Relaxed structures: InAs0.125P0.875/In0.6875Al0.3125As0.25P0.75 on InP(001)

Each layer is strained to the substrate's lattice, and an alloy is one quasirandom cell.

A superlattice of the two layers (Al6As11In42P37), relaxed in r2SCAN:
96
Lattice="8.3226 0 0 0 8.3226 0 0 0 34.9161" pbc="T T T"
In 8.291 0.004 0.772
In 0.006 4.152 0.81
In 4.147 4.178 0.786
In 4.185 8.305 0.752
P 2.08 4.169 2.278
P 6.236 4.183 2.253
As 2.08 8.316 2.283
P 6.237 8.3 2.255
In 6.273 2.081 3.693
In 2.045 2.123 3.764
In 2.078 6.201 3.798
In 6.242 6.24 3.753
As 4.178 2.085 5.242
P 8.302 2.086 5.231
P 4.171 6.236 5.24
P 8.31 6.237 5.24
In 8.319 0.001 6.698
In 4.169 4.201 6.747
In 8.313 4.161 6.706
In 4.163 8.281 6.74
P 2.071 4.167 8.18
P 6.251 4.168 8.186
P 2.07 8.317 8.182
P 6.252 8.316 8.188
In 2.082 2.082 9.641
In 6.242 2.087 9.636
In 6.248 6.236 9.647
In 2.076 6.241 9.652
P 4.167 2.092 11.106
P 8.32 2.093 11.102
P 4.167 6.233 11.111
P 8.319 6.232 11.105
In 8.285 8.319 12.535
In 4.204 0.004 12.553
In 0.001 4.167 12.579
In 4.164 4.159 12.595
P 6.256 -0.001 14.049
P 2.073 4.171 14.056
P 6.254 4.164 14.055
As 2.073 8.316 14.05
In 2.028 2.12 15.541
In 6.297 2.079 15.512
In 6.253 6.246 15.521
In 2.079 6.207 15.574
As 4.165 2.074 17.013
P 4.183 6.249 17
P 8.311 6.242 17.023
P 8.321 2.084 17.06
In 4.19 4.205 18.489
In 8.306 4.181 18.51
In 4.182 8.279 18.526
In 8.311 8.306 18.516
P 6.245 0.01 19.997
P 6.23 4.16 19.954
As 2.109 4.255 20.056
As 2.087 8.236 20.101
In 6.219 2.11 21.441
In 6.193 6.224 21.409
Al 2.151 6.226 21.5
In 2.111 2.103 21.554
As 0.081 6.129 22.81
P 8.284 2.192 22.924
P 4.096 6.233 22.9
P 4.211 2.086 23.018
In 8.264 0.003 24.216
Al 4.172 4.188 24.217
Al 8.308 4.152 24.25
Al 4.216 8.292 24.187
P 2.086 4.155 25.439
As 2.187 0.009 25.533
P 6.232 4.268 25.509
P 6.127 8.214 25.603
In 6.214 2.103 26.929
Al 6.218 6.217 26.921
In 2.098 2.146 26.993
In 2.092 6.18 26.975
P 4.281 6.212 28.312
P 8.197 6.232 28.272
P 4.171 2.102 28.433
P 8.306 2.088 28.396
In 4.211 4.19 29.845
In 8.274 4.2 29.818
In 4.202 8.287 29.799
In 8.28 8.282 29.8
P 6.237 0.008 31.303
P 6.246 4.155 31.322
As 2.086 8.213 31.343
As 2.08 4.271 31.357
In 6.197 6.243 32.739
In 2.079 2.078 32.805
In 6.244 2.083 32.772
Al 2.132 6.245 32.8
As 0.084 6.235 34.148
P 4.173 2.088 34.248
P 4.077 6.234 34.173
P 8.309 2.085 34.251
